Relaxed structures: GaAs0.5Sb0.5/In0.25Al0.0625Ga0.6875As on AlP0.375Sb0.625(110)

Each layer is strained to the substrate's lattice, and an alloy is one quasirandom cell.

Bulk GaAs0.5Sb0.5, strained in its (110) plane (8 As, 16 Ga and 8 Sb atoms), relaxed in r2SCAN+rVV10:
32
Lattice="8.3467 0 0 0 11.804 0 0 0 8.3028" pbc="T T T"
Ga 4.066 -0.001 0.932
Ga 0.008 5.798 0.943
Ga 0.096 0.099 1.029
As 2.058 4.376 1.011
As 6.295 4.373 1.001
Ga 4.174 5.696 1.031
As 2.048 10.389 0.994
Sb 6.286 10.373 1.004
Ga 6.371 2.949 3.003
Ga 2.082 8.965 2.996
As 0.037 1.533 3.077
Sb 4.151 1.522 3.088
Ga 1.989 3.04 3.11
Sb 0.034 7.338 3.089
Sb 4.133 7.33 3.078
Ga 6.256 8.85 3.118
Ga 0.006 0.203 5.189
As 2.046 4.373 5.221
Sb 6.286 4.385 5.212
Ga 4.053 5.793 5.189
Sb 2.057 10.383 5.217
Sb 6.295 10.38 5.23
Ga 4.174 0.103 5.31
Ga 0.107 5.897 5.297
As 0.027 1.531 7.294
As 4.141 1.532 7.307
Ga 2.077 2.949 7.275
As 0.043 7.321 7.304
Sb 4.145 7.328 7.294
Ga 6.378 8.737 7.27
Ga 6.263 2.858 7.362
Ga 1.983 8.851 7.368

Bulk In0.25Al0.0625Ga0.6875As, strained in its (110) plane (1 Al, 16 As, 11 Ga and 4 In atoms), relaxed in r2SCAN+rVV10:
32
Lattice="8.3467 0 0 0 11.804 0 0 0 8.0477" pbc="T T T"
As 1.99 4.442 0.916
As 6.353 4.357 1.01
In 4.191 5.898 0.997
Ga 8.328 5.907 0.988
As 6.26 10.142 1
As 2.086 10.166 1.007
In 4.189 11.755 0.982
In 8.331 11.751 0.981
As 0.001 7.366 3.032
As 4.272 1.487 3.101
As 8.251 1.461 3.113
In 2.073 2.948 3.061
Ga 6.28 2.958 3.07
As 4.172 7.449 3.121
Al 2.073 8.815 3.066
Ga 6.274 8.809 3.076
As 6.26 4.487 5.032
Ga 4.19 5.93 5.049
Ga 8.332 5.916 5.044
As 2.074 10.367 5.025
As 2.091 4.573 5.106
As 6.274 10.342 5.051
Ga 4.192 11.791 5.052
Ga 8.33 11.78 5.051
As 0.003 1.553 6.942
As 4.183 7.469 6.948
As 4.169 1.578 6.958
Ga 2.067 2.986 6.983
Ga 6.277 2.968 6.995
As 8.331 7.387 7.025
Ga 2.071 8.823 6.988
Ga 6.272 8.81 6.995

A superlattice of the two layers (2 Al, 48 As, 54 Ga, 8 In and 16 Sb atoms), relaxed in r2SCAN:
128
Lattice="8.3467 0 0 0 11.804 0 0 0 32.7009" pbc="T T T"
Ga 4.071 0.031 0.935
As 6.276 4.425 0.927
Ga 0.004 5.837 0.897
Ga 4.17 5.809 0.915
As 2.066 10.392 0.93
Ga 0.095 0.109 1.036
As 2.07 4.423 0.998
Sb 6.274 10.39 0.979
Ga 6.363 3 2.945
Sb 4.13 7.363 3.027
Ga 2.083 9.001 2.952
As 0.038 1.58 3.051
Sb 4.148 1.566 3.071
Ga 1.996 3.093 3.095
Sb 0.039 7.364 3.059
Ga 6.258 8.872 3.092
Ga 4.049 5.824 5.137
Ga 0.003 0.251 5.157
As 2.043 4.409 5.206
Sb 6.286 4.423 5.166
Sb 2.051 10.425 5.175
Sb 6.298 10.417 5.201
Ga 4.173 0.14 5.285
Ga 0.107 5.934 5.274
Sb 4.146 7.369 7.235
Ga 6.379 8.777 7.249
As 0.022 1.57 7.257
As 4.141 1.568 7.279
Ga 6.261 2.903 7.322
Ga 2.074 2.983 7.251
As 0.041 7.358 7.283
Ga 1.98 8.89 7.328
Ga 4.063 0.033 9.203
Ga 0.004 5.841 9.234
Ga 0.085 0.131 9.278
As 2.058 4.423 9.275
As 6.289 4.415 9.269
Ga 4.172 5.744 9.278
As 2.042 10.424 9.264
Sb 6.279 10.401 9.301
As 0.033 1.58 11.299
Ga 6.36 2.982 11.267
Sb 4.126 7.37 11.331
Ga 2.081 9.013 11.282
Sb 4.143 1.55 11.356
Ga 1.988 3.075 11.355
Sb 0.032 7.386 11.385
Ga 6.248 8.89 11.436
Ga 0.001 0.257 13.389
Ga 4.045 5.817 13.43
As 2.032 4.411 13.459
Sb 6.28 4.43 13.473
Sb 2.04 10.429 13.514
Ga 4.167 0.147 13.587
Ga 0.094 5.936 13.59
Sb 6.303 10.438 13.55
As 0.008 1.57 15.468
Ga 2.055 2.994 15.499
Sb 4.161 7.406 15.479
As 4.153 1.61 15.556
Ga 6.278 2.925 15.632
As 0.016 7.323 15.63
Ga 1.971 8.835 15.638
Ga 6.383 8.792 15.603
As 1.98 4.398 17.522
As 6.275 10.124 17.641
In 4.187 11.721 17.585
In 8.327 11.752 17.572
As 6.376 4.309 17.686
In 4.199 5.793 17.718
Ga 8.336 5.866 17.651
As 2.066 10.171 17.684
As 4.281 1.445 19.721
As 8.252 1.417 19.744
In 2.073 2.894 19.671
Ga 6.291 2.913 19.732
As 0.002 7.339 19.677
Al 2.071 8.784 19.718
Ga 6.277 8.785 19.713
As 4.173 7.422 19.776
As 2.097 4.528 21.722
As 6.262 4.455 21.679
Ga 4.192 5.899 21.703
Ga 8.339 5.878 21.68
As 2.081 10.329 21.672
As 6.273 10.307 21.688
Ga 8.336 11.733 21.687
Ga 4.195 11.759 21.682
As 0.006 1.513 23.582
As 4.175 1.542 23.592
Ga 2.072 2.948 23.613
Ga 6.282 2.933 23.635
As 4.185 7.428 23.609
Ga 2.077 8.789 23.632
Ga 6.276 8.773 23.625
As 8.339 7.35 23.658
As 1.992 4.392 25.608
As 6.36 4.317 25.695
In 4.192 5.85 25.701
Ga 8.336 5.863 25.663
As 2.088 10.134 25.695
As 6.265 10.114 25.666
In 4.191 11.722 25.669
In 8.335 11.725 25.688
As 0.004 7.321 27.696
Al 2.075 8.77 27.74
Ga 6.279 8.768 27.724
As 8.251 1.417 27.846
As 4.277 1.453 27.793
In 2.073 2.906 27.768
Ga 6.284 2.925 27.757
As 4.174 7.41 27.82
As 6.259 4.443 29.717
Ga 8.341 5.875 29.707
As 2.085 10.322 29.689
As 6.266 10.281 29.695
Ga 4.195 11.741 29.734
As 2.093 4.526 29.821
Ga 4.185 5.896 29.754
Ga 8.331 11.725 29.794
Ga 6.264 8.749 31.631
As 0.017 1.509 31.711
As 4.157 1.5 31.666
Ga 2.086 2.937 31.711
Ga 6.262 2.908 31.675
As 0.008 7.378 31.662
As 4.167 7.375 31.711
Ga 2.083 8.828 31.679
